Relaxed structures from a DFT study of interstitial H in amorphous Ga-Zn oxide (Ga:Zn = 5:1)

They can include metastable forms and reference structures, such as a clean host or a free molecule. Learned potentials proposed many of the starting structures, and made any amorphous part.

A periodic cell (Ga60HO102Zn12, charge +1), relaxed in HSE06:
175
Lattice="12.8622 0 0 0 12.8622 0 0 0 12.8622" pbc="T T T"
Ga 4.414 1.588 0.07
O 2.667 2.155 0.097
O 12.273 6.567 0.14
O 9.585 8.307 0.114
O 10.539 1.105 0.274
O 2.147 5.692 0.333
O 6.727 8.281 0.354
O 7.78 1.175 0.514
O 8.037 5.575 0.605
O 4.946 5.939 0.609
Ga 2.513 9.88 0.57
O 1.11 8.691 0.839
Ga 8.229 7.314 0.971
O 3.876 8.691 1.007
Ga 9.86 9.972 0.996
O 5.719 11.034 1.004
O 0.444 0.316 1.098
O 2.818 11.519 1.32
O 10.537 4.682 1.391
O 0.405 3.925 1.478
Ga 3.49 5.486 1.586
Ga 11.58 0.658 1.711
Ga 12.226 5.453 1.673
Ga 6.65 9.644 1.74
O 4.579 1.012 1.847
O 8.315 10.457 1.853
Ga 7.47 1.758 2.211
Zn 12.734 8.48 2.301
O 10.969 9.332 2.313
Zn 4.562 11.963 2.255
O 3.288 3.797 2.418
O 10.774 12.089 2.435
Ga 1.607 12.446 2.418
O 6.175 3.058 2.519
Ga 1.499 3.196 2.716
O 8.446 7.779 2.692
Ga 10.317 3.459 2.767
Ga 4.502 2.48 2.933
O 8.553 3.128 2.919
O 0.57 10.984 2.874
O 11.391 1.982 3.014
O 12.726 6.615 2.997
Zn 4.039 8.273 2.98
O 3.184 6.499 3.075
Zn 8.973 11.815 3.138
O 1.762 1.463 3.209
O 5.918 8.742 3.155
O 7.622 0.308 3.326
O 5.962 5.846 3.299
Ga 7.191 4.36 3.556
Ga 11.689 10.863 3.587
Ga 9.584 8.747 3.869
Ga 7.008 7.359 4.013
O 5.291 11.693 4.098
O 2.527 12.062 4.102
O 1.123 4.241 4.236
O 3.199 9.505 4.227
O 10.82 4.421 4.261
O 12.778 9.165 4.268
O 9.978 10.521 4.347
O 8.174 5.686 4.419
Ga 2.152 5.788 4.409
Ga 1.514 10.22 4.376
O 4.205 1.907 4.7
O 10.614 7.447 4.723
Ga 2.683 0.879 4.752
Ga 6.729 12.544 4.815
Zn 11.295 1.24 4.879
Ga 5.124 5.504 4.945
Ga 12.487 7.399 4.898
O 6.064 3.927 5.05
O 12.118 12.292 4.996
Ga 9.828 5.821 5.05
O 8.095 8.514 5.052
Ga 12.391 4.207 5.21
O 1.498 7.234 5.241
Ga 4.37 10.547 5.196
O 9.633 0.672 5.645
O 3.445 5.135 5.609
O 5.699 7.048 5.662
O 7.788 11.401 5.776
Ga 5.497 2.525 6.015
Zn 9.867 11.641 6.026
O 6.562 1.013 6.108
O 12.319 2.597 6.057
O 12.35 5.788 6.051
Ga 7.347 9.679 6.211
O 1.256 10.589 6.249
O 1.675 0.895 6.276
O 5.523 9.572 6.301
Ga 0.5 12.301 6.325
Ga 8.35 1.339 6.746
O 3.769 11.465 6.728
O 8.042 3.108 6.878
O 9.937 5.609 6.899
Ga 1.519 7.565 7.068
Ga 4.86 7.899 7.058
O 12.552 8.037 7.051
O 3.096 8.546 7.104
O 10.652 10.303 7.14
Ga 0.852 2.272 7.202
O 4.686 3.228 7.495
Ga 3.33 4.818 7.455
Ga 11.431 6.61 7.593
Zn 12.475 10.025 7.62
Ga 9.07 4.249 7.739
Ga 2.547 10.235 7.692
O 1.996 3.584 7.822
O 7.894 9.134 7.905
O 12.791 12.143 8.022
O 4.559 6.032 8.115
O 1.939 6.185 8.171
Ga 4.909 11.718 8.179
Ga 9.639 9.462 8.343
O 8.806 0.516 8.351
O 10.187 7.716 8.714
O 6.554 11.219 8.74
O 4.587 0.504 8.817
O 5.391 8.3 8.835
O 1.142 9.499 8.776
O 10.171 3.257 8.862
O 0.611 1.791 8.958
O 8.198 5.364 9.022
Ga 4.894 2.29 9.065
O 12.117 5.769 9.102
O 3.627 10.697 9.177
Ga 6.691 9.481 9.391
Ga 9.807 1.557 9.451
Zn 8.069 12.079 9.64
Ga 0.094 0.026 9.702
Ga 1.815 3.014 9.665
Ga 0.984 6.061 9.717
O 6.534 2.653 9.828
Ga 4.968 6.717 9.762
Ga 8.961 6.877 9.773
O 9.515 10.605 9.794
Zn 11.162 4.481 10.037
Ga 7.07 4.382 10.085
O 3.451 2.441 10.191
O 11.303 0.854 10.309
Zn 3.425 0.298 10.376
O 7.749 8.176 10.409
O 1.361 4.511 10.616
Ga 0.704 9.509 10.585
Ga 3.896 9.543 10.598
O 12.56 11.182 10.555
O 5.923 5.578 10.787
O 1.612 0.081 10.896
O 1.112 7.511 10.869
O 8.799 1.289 11.002
O 5.611 10.063 11.043
Ga 10.884 10.634 10.996
O 4.172 7.73 11.129
O 9.923 6.204 11.246
O 11.732 8.955 11.24
H 7.644 8.283 11.368
O 7.999 3.883 11.643
O 2.339 9.919 11.557
O 7.628 11.953 11.573
Ga 7.275 2.143 11.728
O 10.748 3.708 11.683
Ga 11.386 2.015 11.798
O 4.736 0.1 11.852
O 0.285 2.349 11.888
Ga 10.995 7.513 12.059
Ga 5.942 11.561 12.121
Ga 9.024 0.03 12.462
Ga 1.343 0.98 12.469
O 5.713 2.816 12.518
Zn 1.427 3.892 12.549
Ga 9.456 4.728 12.566
O 10.142 11.278 12.568
Ga 1.199 7.154 12.676
Zn 6.275 4.727 12.798
Ga 4.986 7.659 12.829

A periodic cell (Ga60HO102Zn12, charge +1), relaxed in r2SCAN:
175
Lattice="12.8622 0 0 0 12.8622 0 0 0 12.8622" pbc="T T T"
O 2.715 2.186 0.011
Ga 5.004 7.65 0.021
Ga 4.411 1.468 0.092
O 12.252 6.548 0.095
O 9.588 8.303 0.109
O 10.568 1.135 0.301
O 2.11 5.708 0.399
O 6.681 8.305 0.488
Ga 2.547 9.871 0.527
O 7.799 1.154 0.551
O 7.99 5.581 0.6
O 4.947 5.896 0.625
O 1.072 8.745 0.79
Ga 8.198 7.332 0.944
Ga 9.847 9.958 1
O 0.464 0.36 1.094
O 3.836 8.64 1.053
O 5.706 11.023 1.068
O 2.812 11.524 1.284
O 10.504 4.71 1.41
O 0.359 3.919 1.514
Ga 3.492 5.494 1.622
Ga 11.606 0.695 1.742
Ga 12.196 5.482 1.667
Ga 6.665 9.657 1.832
O 4.552 0.987 1.885
O 8.323 10.513 1.865
Ga 7.475 1.775 2.232
Zn 12.741 8.529 2.289
O 10.965 9.352 2.33
Zn 4.521 11.931 2.304
O 3.266 3.794 2.429
Ga 1.615 12.454 2.405
O 6.167 3.092 2.453
O 10.782 12.132 2.463
O 8.423 7.83 2.683
Ga 1.475 3.214 2.76
Ga 10.321 3.479 2.785
Ga 4.508 2.497 2.932
O 8.552 3.146 2.941
O 0.566 11.003 2.88
O 12.713 6.654 2.977
Zn 4.044 8.266 3.013
O 11.416 2.015 3.054
O 3.207 6.486 3.138
O 1.753 1.474 3.228
Zn 8.981 11.854 3.166
O 5.954 5.89 3.294
O 5.897 8.809 3.267
O 7.622 0.341 3.37
Ga 7.184 4.405 3.508
Ga 11.685 10.886 3.603
Ga 9.587 8.763 3.87
Ga 7.004 7.395 4.04
O 5.296 11.686 4.115
O 2.569 12.068 4.068
O 3.188 9.506 4.233
O 1.131 4.256 4.287
O 10.822 4.433 4.288
O 12.773 9.177 4.281
O 8.168 5.713 4.412
Ga 1.51 10.23 4.385
O 9.979 10.541 4.371
Ga 2.182 5.787 4.487
Ga 2.718 0.879 4.746
O 4.236 1.921 4.709
O 10.611 7.458 4.735
Ga 6.717 12.55 4.84
Zn 11.299 1.261 4.905
Ga 12.484 7.391 4.87
O 6.065 3.944 5.011
Ga 5.135 5.541 4.956
O 12.12 12.318 5.007
Ga 9.816 5.833 5.066
O 8.119 8.525 5.085
Ga 4.379 10.524 5.202
Ga 12.386 4.221 5.253
O 1.484 7.248 5.262
O 9.644 0.663 5.665
O 3.479 5.161 5.694
O 5.691 7.096 5.673
O 7.794 11.422 5.804
Ga 5.546 2.558 6.026
O 12.353 2.605 6.098
O 12.346 5.814 6.079
Zn 9.872 11.635 6.057
O 6.527 0.983 6.18
Ga 7.337 9.696 6.22
O 1.719 0.904 6.283
O 5.518 9.586 6.334
O 1.249 10.627 6.254
Ga 0.498 12.338 6.338
O 3.777 11.497 6.723
Ga 8.345 1.286 6.777
O 8.028 3.062 6.86
O 9.924 5.588 6.911
Ga 1.497 7.606 7.094
Ga 4.808 7.916 7.103
O 12.527 8.057 7.123
O 3.057 8.614 7.054
Ga 0.94 2.314 7.197
O 10.636 10.305 7.191
O 4.772 3.252 7.54
Ga 3.439 4.912 7.564
Ga 11.4 6.618 7.625
Ga 9.084 4.188 7.723
Zn 12.466 10.044 7.658
Ga 2.546 10.296 7.697
O 2.078 3.626 7.871
O 7.85 9.159 7.925
O 12.781 12.159 8.035
O 4.716 6.166 8.149
O 2.008 6.233 8.196
Ga 4.924 11.777 8.161
O 8.833 0.465 8.378
Ga 9.611 9.424 8.364
O 10.094 7.665 8.75
O 1.165 9.524 8.78
O 6.536 11.255 8.772
O 4.401 0.516 8.881
O 10.207 3.232 8.864
O 5.079 8.578 8.901
O 0.692 1.792 8.956
Ga 4.975 2.209 9.044
O 8.177 5.219 9.013
O 12.14 5.765 9.111
O 3.574 10.853 9.245
Ga 6.666 9.45 9.428
Ga 9.837 1.533 9.46
Ga 0.108 0.026 9.717
Ga 1.749 3.09 9.693
Ga 1.008 6.099 9.722
Ga 8.758 6.844 9.74
Zn 8.062 12.057 9.686
O 6.619 2.464 9.815
Ga 5.372 6.814 9.834
O 9.45 10.516 9.863
Ga 7.069 4.237 10.07
Zn 11.07 4.568 10.061
O 7.194 7.698 10.134
O 3.573 2.825 10.174
O 11.349 0.861 10.323
Zn 3.404 12.545 10.424
Ga 3.982 9.404 10.471
Ga 0.739 9.502 10.596
O 12.57 11.171 10.567
O 1.391 4.573 10.672
O 5.728 5.236 10.734
O 1.623 0.117 10.893
H 3.885 3.349 10.928
O 1.149 7.537 10.876
O 8.872 1.272 11.04
Ga 10.887 10.599 11
O 5.634 10.056 11.052
O 9.848 6.184 11.198
O 4.297 7.648 11.173
O 11.734 8.923 11.205
O 2.431 9.895 11.501
O 7.623 11.993 11.615
Ga 7.287 2.052 11.75
O 10.743 3.738 11.706
O 7.967 3.819 11.683
Ga 11.388 2.046 11.803
O 0.303 2.397 11.857
O 4.687 12.837 11.873
Ga 10.95 7.485 12
Ga 5.964 11.49 12.177
O 5.66 2.715 12.441
Ga 9.069 0.016 12.504
Ga 1.359 1.022 12.46
Zn 1.357 3.946 12.605
Ga 9.409 4.728 12.576
O 10.175 11.275 12.584
Zn 6.231 4.677 12.741
Ga 1.181 7.168 12.687

A periodic cell (Ga60HO102Zn12, charge +1), relaxed in HSE06:
175
Lattice="12.8622 0 0 0 12.8622 0 0 0 12.8622" pbc="T T T"
Ga 5.008 7.649 0.028
Ga 4.406 1.469 0.082
O 12.246 6.552 0.091
O 9.596 8.304 0.115
O 10.581 1.112 0.295
O 2.116 5.711 0.375
O 6.686 8.301 0.486
Ga 2.55 9.862 0.527
O 7.821 1.17 0.564
O 8.001 5.593 0.584
O 4.949 5.9 0.635
O 1.084 8.732 0.788
Ga 8.205 7.336 0.943
Ga 9.844 9.957 1.002
O 0.471 0.353 1.106
O 3.848 8.648 1.052
O 5.725 11.028 1.06
O 2.812 11.502 1.301
O 10.507 4.698 1.404
O 0.372 3.942 1.523
Ga 3.482 5.496 1.61
Ga 11.609 0.691 1.742
Ga 12.187 5.483 1.657
Ga 6.663 9.652 1.824
O 4.533 0.992 1.873
O 8.325 10.489 1.878
Ga 7.488 1.772 2.247
Zn 12.739 8.54 2.28
O 10.965 9.361 2.328
Zn 4.534 11.935 2.291
O 3.268 3.796 2.418
Ga 1.617 12.44 2.409
O 6.173 3.068 2.499
O 10.788 12.13 2.466
O 8.435 7.814 2.683
Ga 1.48 3.227 2.762
Ga 10.32 3.482 2.788
Ga 4.499 2.493 2.922
O 8.554 3.149 2.947
O 0.566 10.995 2.891
O 11.399 2.009 3.048
O 12.69 6.662 2.96
Zn 4.041 8.271 3.017
O 3.192 6.492 3.116
O 1.751 1.488 3.222
Zn 8.986 11.84 3.163
O 5.96 5.875 3.332
O 5.905 8.79 3.251
O 7.628 0.33 3.37
Ga 7.188 4.39 3.541
Ga 11.687 10.889 3.604
Ga 9.589 8.759 3.868
Ga 7.015 7.386 4.031
O 5.285 11.697 4.124
O 2.552 12.081 4.075
O 3.187 9.519 4.239
O 1.142 4.269 4.287
O 10.832 4.438 4.283
O 12.781 9.165 4.279
O 8.179 5.707 4.417
Ga 1.505 10.226 4.394
O 9.99 10.532 4.372
Ga 2.213 5.783 4.484
Ga 2.701 0.894 4.736
O 4.224 1.929 4.701
O 10.611 7.458 4.734
Ga 12.486 7.374 4.833
Ga 6.72 12.544 4.837
Zn 11.299 1.257 4.909
Ga 5.179 5.535 5.008
O 12.131 12.319 5.009
O 6.091 3.939 5.053
Ga 9.826 5.834 5.069
O 8.114 8.527 5.071
Ga 12.395 4.231 5.247
Ga 4.37 10.537 5.212
O 1.48 7.226 5.255
O 9.649 0.654 5.679
O 3.502 5.169 5.695
O 5.71 7.097 5.705
O 7.788 11.406 5.79
Ga 5.527 2.539 6.018
O 12.364 2.619 6.092
O 12.334 5.825 6.063
Zn 9.865 11.621 6.057
O 6.536 0.986 6.163
Ga 7.325 9.684 6.21
O 1.712 0.911 6.276
O 5.508 9.582 6.324
O 1.25 10.628 6.257
Ga 0.506 12.338 6.338
O 3.772 11.48 6.745
Ga 8.349 1.287 6.775
O 8.057 3.058 6.86
O 9.931 5.59 6.912
Ga 1.491 7.585 7.077
Ga 4.798 7.919 7.108
O 12.54 8.052 7.15
O 3.043 8.601 7.064
Ga 0.936 2.312 7.198
O 10.634 10.313 7.216
O 4.77 3.232 7.537
Ga 3.436 4.914 7.561
Ga 11.402 6.626 7.623
Ga 9.093 4.191 7.722
Zn 12.469 10.043 7.653
Ga 2.54 10.283 7.707
O 2.084 3.624 7.855
O 7.848 9.167 7.916
O 12.792 12.175 8.034
O 2 6.222 8.191
O 4.703 6.164 8.159
Ga 4.91 11.769 8.183
O 8.819 0.481 8.388
Ga 9.602 9.423 8.368
O 10.081 7.666 8.742
O 1.16 9.551 8.793
O 6.526 11.243 8.766
O 4.408 0.512 8.897
O 10.211 3.232 8.858
O 5.07 8.575 8.902
O 0.702 1.803 8.957
Ga 4.981 2.204 9.044
O 8.184 5.209 9.017
O 12.136 5.772 9.108
O 3.569 10.847 9.257
Ga 6.658 9.442 9.414
Ga 9.833 1.54 9.46
Ga 0.099 0.03 9.716
Ga 1.765 3.101 9.669
Ga 1.001 6.101 9.716
Ga 8.756 6.839 9.732
Zn 8.053 12.049 9.672
O 6.613 2.469 9.825
Ga 5.371 6.813 9.834
O 9.443 10.51 9.868
Zn 11.075 4.558 10.049
Ga 7.071 4.234 10.072
O 7.191 7.693 10.108
O 3.58 2.84 10.16
O 11.351 0.882 10.312
Zn 3.385 12.548 10.43
Ga 3.987 9.407 10.481
Ga 0.734 9.513 10.599
O 12.553 11.176 10.57
O 1.375 4.565 10.656
O 5.735 5.239 10.73
O 1.603 0.121 10.899
H 3.886 3.354 10.917
O 1.138 7.536 10.87
O 5.642 10.061 11.045
Ga 10.879 10.597 11.004
O 8.892 1.302 11.054
O 9.846 6.197 11.195
O 4.315 7.656 11.177
O 11.732 8.929 11.212
O 2.429 9.884 11.505
O 7.602 12.051 11.601
O 10.733 3.742 11.699
O 7.962 3.826 11.686
Ga 11.371 2.049 11.803
Ga 7.298 2.059 11.763
O 0.279 2.396 11.894
O 4.669 12.827 11.881
Ga 10.948 7.49 11.996
Ga 5.962 11.497 12.167
Ga 9.068 0.028 12.499
Ga 1.344 1.026 12.464
O 5.669 2.706 12.45
Zn 1.353 3.944 12.597
Ga 9.41 4.736 12.566
O 10.144 11.269 12.578
Zn 6.232 4.687 12.73
Ga 1.174 7.165 12.677
O 2.713 2.181 12.846

A periodic cell (Ga60HO102Zn12, charge +1), relaxed in r2SCAN:
175
Lattice="12.8622 0 0 0 12.8622 0 0 0 12.8622" pbc="T T T"
Ga 5.007 7.642 0.013
Ga 4.483 1.421 0.122
O 12.257 6.548 0.08
O 9.591 8.29 0.096
O 10.593 1.131 0.282
O 2.113 5.712 0.367
O 6.684 8.298 0.478
Ga 2.556 9.871 0.513
O 7.833 1.143 0.557
O 7.99 5.57 0.568
O 4.955 5.893 0.628
O 1.075 8.752 0.776
Ga 8.198 7.317 0.927
O 3.839 8.638 1.04
Ga 9.849 9.944 0.982
O 0.502 0.389 1.073
O 5.715 11.013 1.073
O 2.822 11.523 1.27
O 10.501 4.715 1.391
O 0.357 3.932 1.501
Ga 3.487 5.481 1.599
Ga 11.631 0.7 1.724
Ga 12.185 5.494 1.66
Ga 6.674 9.641 1.83
O 4.522 0.969 1.913
O 8.332 10.5 1.857
Ga 7.491 1.768 2.233
Zn 12.746 8.535 2.274
O 10.968 9.352 2.316
Zn 4.522 11.903 2.316
O 3.26 3.775 2.396
O 10.798 12.143 2.449
Ga 1.631 12.46 2.39
O 6.168 3.061 2.491
O 8.424 7.816 2.668
Ga 1.466 3.221 2.754
Ga 10.323 3.482 2.765
Ga 4.499 2.491 2.946
O 8.557 3.145 2.94
O 0.573 11.017 2.867
O 11.426 2.022 3.032
O 12.71 6.664 2.964
Zn 4.042 8.255 3
O 3.189 6.483 3.107
Zn 8.992 11.854 3.144
O 1.749 1.482 3.223
O 5.943 5.867 3.311
O 5.897 8.788 3.257
O 7.63 0.331 3.366
Ga 7.178 4.386 3.529
Ga 11.691 10.891 3.589
Ga 9.586 8.766 3.85
Ga 7.005 7.381 4.032
O 2.586 12.075 4.05
O 5.31 11.675 4.116
O 3.196 9.512 4.215
O 1.136 4.265 4.277
O 10.828 4.449 4.257
O 12.779 9.186 4.263
O 8.167 5.708 4.406
Ga 1.518 10.236 4.369
O 9.981 10.545 4.352
Ga 2.192 5.793 4.478
Ga 2.711 0.881 4.743
O 4.221 1.934 4.726
O 10.612 7.466 4.723
Ga 6.725 12.549 4.839
Zn 11.291 1.261 4.882
Ga 12.487 7.402 4.858
Ga 5.151 5.53 4.987
Ga 9.819 5.839 5.046
O 12.116 12.319 4.995
O 6.075 3.935 5.051
O 8.119 8.527 5.064
Ga 12.384 4.233 5.232
O 1.49 7.257 5.245
Ga 4.384 10.52 5.202
O 9.641 0.666 5.652
O 3.48 5.168 5.694
O 5.708 7.092 5.684
O 7.799 11.421 5.805
Zn 9.872 11.637 6.042
Ga 5.53 2.55 6.059
O 12.34 2.611 6.061
O 12.348 5.823 6.059
O 6.523 0.979 6.182
Ga 7.34 9.693 6.206
O 1.261 10.632 6.236
O 1.707 0.902 6.274
O 5.522 9.583 6.329
Ga 0.492 12.334 6.326
O 3.787 11.504 6.719
Ga 8.345 1.281 6.775
O 8.03 3.055 6.872
O 9.928 5.584 6.888
O 3.065 8.618 7.04
Ga 1.501 7.617 7.076
Ga 4.813 7.914 7.104
O 12.529 8.066 7.096
Ga 0.918 2.317 7.168
O 10.637 10.304 7.172
O 4.738 3.248 7.571
Ga 3.425 4.913 7.567
Ga 11.391 6.633 7.598
Zn 12.466 10.043 7.646
Ga 9.097 4.185 7.713
Ga 2.554 10.301 7.687
O 2.039 3.641 7.849
O 7.852 9.161 7.91
O 12.776 12.144 8.022
O 2.007 6.247 8.185
O 4.712 6.161 8.151
Ga 4.936 11.785 8.16
Ga 9.611 9.431 8.349
O 8.846 0.46 8.371
O 10.09 7.67 8.725
O 1.171 9.523 8.763
O 6.545 11.258 8.775
O 4.41 0.513 8.898
O 0.627 1.798 8.919
O 10.221 3.23 8.857
O 5.088 8.574 8.896
O 8.184 5.216 8.994
Ga 4.919 2.227 9.1
O 12.125 5.792 9.084
O 3.586 10.844 9.235
Ga 6.676 9.451 9.419
Ga 9.85 1.53 9.45
Ga 0.107 0.02 9.697
Ga 1.675 3.103 9.659
Ga 0.987 6.125 9.698
Ga 8.762 6.841 9.721
Zn 8.07 12.062 9.69
O 6.586 2.464 9.83
Ga 5.383 6.812 9.831
O 9.459 10.52 9.85
Zn 11.093 4.569 10.045
Ga 7.08 4.228 10.055
O 7.209 7.708 10.122
O 3.469 2.832 10.166
O 11.355 0.853 10.322
Zn 3.415 12.522 10.427
Ga 3.99 9.396 10.461
O 1.276 4.58 10.64
Ga 0.747 9.507 10.581
O 12.577 11.168 10.556
O 5.785 5.263 10.746
O 1.629 0.113 10.86
O 1.155 7.551 10.862
O 8.873 1.244 11.023
O 5.643 10.041 11.047
Ga 10.894 10.594 10.988
H 3.506 2.765 11.146
O 9.858 6.179 11.176
O 4.298 7.641 11.165
O 11.737 8.918 11.188
O 2.44 9.901 11.488
O 8.005 3.8 11.649
O 7.646 11.964 11.624
Ga 7.315 2.046 11.748
O 10.778 3.741 11.696
Ga 11.413 2.046 11.79
O 0.333 2.396 11.848
O 4.717 12.812 11.871
Ga 10.953 7.481 11.981
Ga 5.987 11.462 12.178
Ga 1.402 1.024 12.428
Ga 9.089 0.003 12.501
O 5.715 2.689 12.489
Ga 9.419 4.724 12.55
Zn 1.284 4.005 12.566
O 10.195 11.266 12.578
O 2.815 2.17 12.719
Zn 6.224 4.672 12.712
Ga 1.183 7.178 12.672

A periodic cell (Ga60HO102Zn12, charge +1), relaxed in HSE06:
175
Lattice="12.8622 0 0 0 12.8622 0 0 0 12.8622" pbc="T T T"
Ga 5.012 7.64 0.018
Ga 4.493 1.417 0.112
O 12.252 6.553 0.078
O 9.598 8.288 0.103
O 10.615 1.107 0.272
O 2.116 5.718 0.344
O 6.69 8.292 0.477
Ga 2.56 9.863 0.512
O 7.866 1.159 0.571
O 8.001 5.579 0.55
O 4.955 5.896 0.635
O 1.086 8.744 0.776
Ga 8.205 7.317 0.928
O 3.85 8.643 1.039
Ga 9.848 9.94 0.984
O 0.515 0.386 1.084
O 5.738 11.015 1.066
O 2.825 11.502 1.287
O 10.504 4.705 1.386
O 0.367 3.96 1.51
Ga 3.477 5.482 1.585
Ga 11.638 0.696 1.724
Ga 12.174 5.501 1.657
Ga 6.674 9.633 1.823
O 4.506 0.973 1.901
O 8.335 10.473 1.871
Ga 7.506 1.765 2.249
Zn 12.745 8.55 2.269
O 10.968 9.36 2.315
Zn 4.539 11.906 2.302
O 3.261 3.774 2.377
Ga 1.635 12.446 2.393
O 6.175 3.035 2.543
O 10.806 12.143 2.453
O 8.437 7.797 2.669
Ga 1.471 3.237 2.754
Ga 10.322 3.486 2.767
Ga 4.491 2.487 2.938
O 0.574 11.009 2.874
O 11.41 2.018 3.025
O 8.56 3.148 2.951
O 12.688 6.676 2.953
Zn 4.039 8.259 3.003
O 3.18 6.484 3.088
Zn 8.998 11.84 3.139
O 1.749 1.499 3.215
O 5.904 8.768 3.242
O 5.952 5.851 3.346
O 7.636 0.319 3.366
Ga 7.181 4.369 3.567
Ga 11.693 10.895 3.593
Ga 9.588 8.764 3.847
Ga 7.017 7.372 4.024
O 5.297 11.688 4.126
O 2.564 12.089 4.059
O 10.839 4.457 4.249
O 3.196 9.527 4.218
O 1.146 4.28 4.274
O 12.786 9.181 4.263
O 8.176 5.701 4.417
Ga 1.515 10.236 4.376
O 9.992 10.538 4.353
Ga 2.216 5.794 4.474
Ga 2.694 0.9 4.732
O 4.208 1.944 4.72
O 10.611 7.469 4.723
Ga 12.487 7.393 4.831
Ga 6.727 12.546 4.836
Zn 11.291 1.258 4.885
Ga 5.185 5.528 5.03
Ga 9.829 5.841 5.048
O 8.114 8.531 5.048
O 12.13 12.322 4.994
O 6.093 3.932 5.095
Ga 12.393 4.244 5.224
O 1.486 7.241 5.239
Ga 4.376 10.533 5.212
O 9.646 0.658 5.667
O 3.497 5.177 5.694
O 5.723 7.094 5.712
O 7.791 11.407 5.792
O 12.337 5.834 6.045
Zn 9.863 11.624 6.042
Ga 5.509 2.535 6.059
O 12.35 2.626 6.054
O 6.531 0.985 6.166
Ga 7.329 9.683 6.196
O 1.264 10.634 6.239
O 1.701 0.912 6.266
O 5.513 9.579 6.319
Ga 0.503 12.335 6.324
O 3.784 11.488 6.741
Ga 8.348 1.284 6.774
O 8.057 3.052 6.871
O 9.936 5.585 6.888
O 3.054 8.608 7.047
Ga 1.496 7.601 7.061
Ga 4.805 7.918 7.108
O 12.539 8.064 7.111
Ga 0.912 2.317 7.168
O 10.634 10.315 7.198
O 4.73 3.229 7.577
Ga 3.422 4.918 7.563
Ga 11.392 6.642 7.594
Zn 12.47 10.047 7.64
Ga 9.105 4.189 7.711
Ga 2.55 10.289 7.696
O 2.042 3.645 7.83
O 7.85 9.169 7.9
O 12.79 12.158 8.018
O 1.998 6.241 8.18
O 4.699 6.16 8.159
Ga 4.922 11.778 8.182
O 8.832 0.478 8.381
Ga 9.602 9.43 8.352
O 10.078 7.671 8.716
O 1.167 9.543 8.772
O 6.535 11.246 8.77
O 4.416 0.507 8.916
O 0.636 1.811 8.918
O 10.224 3.232 8.851
O 5.079 8.571 8.895
O 8.187 5.207 8.996
Ga 4.91 2.224 9.114
O 12.119 5.804 9.081
O 3.581 10.838 9.248
Ga 9.848 1.539 9.45
Ga 6.669 9.442 9.404
Ga 1.69 3.118 9.632
Ga 0.1 0.025 9.694
Ga 0.978 6.132 9.691
Ga 8.76 6.835 9.712
Zn 8.062 12.056 9.677
O 6.572 2.469 9.847
Ga 5.382 6.812 9.83
O 9.452 10.511 9.855
Zn 11.098 4.561 10.032
Ga 7.08 4.224 10.055
O 7.206 7.701 10.095
O 3.456 2.818 10.178
O 11.361 0.877 10.309
Zn 3.399 12.524 10.435
Ga 3.997 9.398 10.47
O 1.253 4.575 10.619
Ga 0.744 9.518 10.582
O 12.559 11.169 10.552
O 5.792 5.266 10.74
O 1.608 0.111 10.864
O 1.143 7.552 10.858
O 8.897 1.272 11.037
O 5.653 10.043 11.04
Ga 10.886 10.59 10.991
H 3.433 2.678 11.156
O 9.857 6.191 11.171
O 4.316 7.649 11.169
O 11.735 8.923 11.196
O 2.439 9.89 11.492
O 8.007 3.807 11.646
O 7.632 12.017 11.613
O 10.776 3.746 11.691
Ga 11.404 2.05 11.788
Ga 7.334 2.054 11.762
O 0.318 2.397 11.887
O 4.709 12.798 11.878
Ga 10.95 7.484 11.978
Ga 5.992 11.464 12.168
Ga 1.394 1.027 12.429
Ga 9.095 0.014 12.496
O 5.74 2.678 12.515
Ga 9.421 4.731 12.538
Zn 1.257 4.023 12.552
O 10.169 11.258 12.573
O 2.832 2.15 12.665
Zn 6.223 4.68 12.702
Ga 1.175 7.18 12.664
